Relaxed surfaces of CuSbSe (Pnma)

Miller indices refer to the conventional cell with roughly a = 12.3 Å, b = 4.1 Å, c = 5.9 Å. A slab's termination, or an adsorbate's site, needn't be the most stable one. Unless it was free, the lattice is the bulk crystal's, which may come from another functional.

A (100) slab (4 Cu, 4 Sb and 4 Se atoms), relaxed in r2SCAN:
12
Lattice="4.1214 0 0 0 5.862 0 0 0 24.8786" pbc="T T F"
Se 1.03 1.962 7.117
Cu 3.091 2.965 7.626
Sb 3.091 4.988 9.156
Sb 1.03 1.076 9.558
Se 3.091 3.938 11.547
Cu 1.03 2.66 11.589
Se 1.03 1.007 13.332
Cu 3.091 5.591 13.289
Sb 3.091 4.007 15.32
Sb 1.03 2.057 15.723
Cu 1.03 0.034 17.253
Se 3.091 4.893 17.762

A (100) slab with H added as an adsorbate (8 Cu, 1 H, 8 Sb and 8 Se atoms), relaxed in r2SCAN with the first 12 atoms held:
25
Lattice="4.1214 5.862 0 -4.1214 5.862 0 0 0 24.8786" pbc="T T F"
Se 1.03 1.962 5.867
Se 1.03 7.824 5.867
Cu -1.03 2.965 6.376
Cu -1.03 8.827 6.376
Sb -1.03 4.988 7.906
Sb 3.091 4.988 7.906
Sb -3.091 6.938 8.308
Sb 1.03 6.938 8.308
Cu 1.03 2.66 10.339
Se -1.03 3.938 10.297
Cu 1.03 8.522 10.339
Se -1.03 9.8 10.297
Cu -1.037 5.663 12.001
Se 1.06 6.839 12.032
Se -3.125 6.854 12.049
Cu 3.093 5.49 12.132
Sb -1.035 4.017 13.981
Sb -1.017 10.032 14.335
Sb 1.111 2.168 14.42
Sb 0.945 8.017 14.396
Cu -3.23 6.124 16.149
Cu 1.039 6.167 16.187
Se -1.08 5.09 16.334
Se 3.039 6.325 17.451
H -1.072 1.913 17.709

A (100) slab with H added as an adsorbate (8 Cu, 1 H, 8 Sb and 8 Se atoms), relaxed in r2SCAN with the first 12 atoms held:
25
Lattice="4.1214 5.862 0 -4.1214 5.862 0 0 0 24.8786" pbc="T T F"
Se 1.03 1.962 5.867
Se 1.03 7.824 5.867
Cu -1.03 2.965 6.376
Cu -1.03 8.827 6.376
Sb -1.03 4.988 7.906
Sb 3.091 4.988 7.906
Sb -3.091 6.938 8.308
Sb 1.03 6.938 8.308
Cu 1.03 2.66 10.339
Se -1.03 3.938 10.297
Cu 1.03 8.522 10.339
Se -1.03 9.8 10.297
Cu -1.077 5.628 12.023
Cu 3.137 5.628 12.023
Se -3.091 6.851 11.994
Se 1.03 6.879 12.08
Sb -0.957 4.029 14.077
Sb -1.104 9.891 14.077
Sb 1.03 8.015 14.427
Sb 1.03 2.154 14.897
Cu -3.091 5.781 16.041
Cu 1.03 6.051 15.978
H 1.03 2.955 16.448
Se -0.996 5.013 16.495
Se 3.057 5.013 16.495

A (100) slab with Cl added as an adsorbate (1 Cl, 8 Cu, 8 Sb and 8 Se atoms), relaxed in r2SCAN with the first 12 atoms held:
25
Lattice="4.1214 5.862 0 -4.1214 5.862 0 0 0 24.8786" pbc="T T F"
Se 1.03 1.962 5.867
Se 1.03 7.824 5.867
Cu -1.03 2.965 6.376
Cu -1.03 8.827 6.376
Sb -1.03 4.988 7.906
Sb 3.091 4.988 7.906
Sb -3.091 6.938 8.308
Sb 1.03 6.938 8.308
Cu 1.03 2.66 10.339
Se -1.03 3.938 10.297
Cu 1.03 8.522 10.339
Se -1.03 9.8 10.297
Cu -1.035 5.61 12.035
Cu 3.096 5.61 12.035
Se -3.091 6.859 12.038
Se 1.03 6.875 12.107
Sb -1.002 4.012 14.073
Sb -1.059 9.874 14.073
Sb 1.03 2.016 14.516
Sb 1.03 7.966 14.491
Cu 1.03 5.929 16.033
Se -1.07 5.033 16.419
Se 3.131 5.033 16.419
Cu -3.091 6.226 16.467
Cl 1.03 2.332 17.521

A (100) slab with Cl added as an adsorbate (1 Cl, 8 Cu, 8 Sb and 8 Se atoms), relaxed in r2SCAN with the first 12 atoms held:
25
Lattice="4.1214 5.862 0 -4.1214 5.862 0 0 0 24.8786" pbc="T T F"
Se 1.03 1.962 5.867
Se 1.03 7.824 5.867
Cu -1.03 2.965 6.376
Cu -1.03 8.827 6.376
Sb -1.03 4.988 7.906
Sb 3.091 4.988 7.906
Sb -3.091 6.938 8.308
Sb 1.03 6.938 8.308
Cu 1.03 2.66 10.339
Se -1.03 3.938 10.297
Cu 1.03 8.522 10.339
Se -1.03 9.8 10.297
Cu -1.03 5.644 12.033
Cu 3.091 5.573 12.051
Se -3.13 6.864 12.07
Se 1.069 6.864 12.07
Sb -1.03 9.727 13.992
Sb -1.03 4.216 14.169
Sb 0.938 2.087 14.48
Sb 1.122 7.949 14.48
Se 3.091 4.578 16.414
Se -1.03 5.539 16.388
Cu -3.431 6.272 16.429
Cu 1.371 6.272 16.429
Cl -1.03 1.75 17.51

A (100) slab (8 Cu, 8 Sb and 8 Se atoms), relaxed in r2SCAN with the first 12 atoms held:
24
Lattice="4.1214 5.862 0 -4.1214 5.862 0 0 0 24.8786" pbc="T T F"
Se 1.03 1.962 5.867
Se 1.03 7.824 5.867
Cu -1.03 2.965 6.376
Cu -1.03 8.827 6.376
Sb -1.03 4.988 7.906
Sb 3.091 4.988 7.906
Sb -3.091 6.938 8.308
Sb 1.03 6.938 8.308
Cu 1.03 2.66 10.339
Se -1.03 3.938 10.297
Cu 1.03 8.522 10.339
Se -1.03 9.8 10.297
Cu -1.031 5.589 12.039
Cu 3.091 5.589 12.039
Se -3.091 6.869 12.081
Se 1.03 6.868 12.082
Sb -1.031 4.007 14.072
Sb -1.03 9.869 14.072
Sb 1.03 2.058 14.471
Sb 1.03 7.919 14.472
Cu -3.091 5.896 16.002
Cu 1.03 5.895 16.002
Se -1.031 4.894 16.513
Se 3.091 4.894 16.513
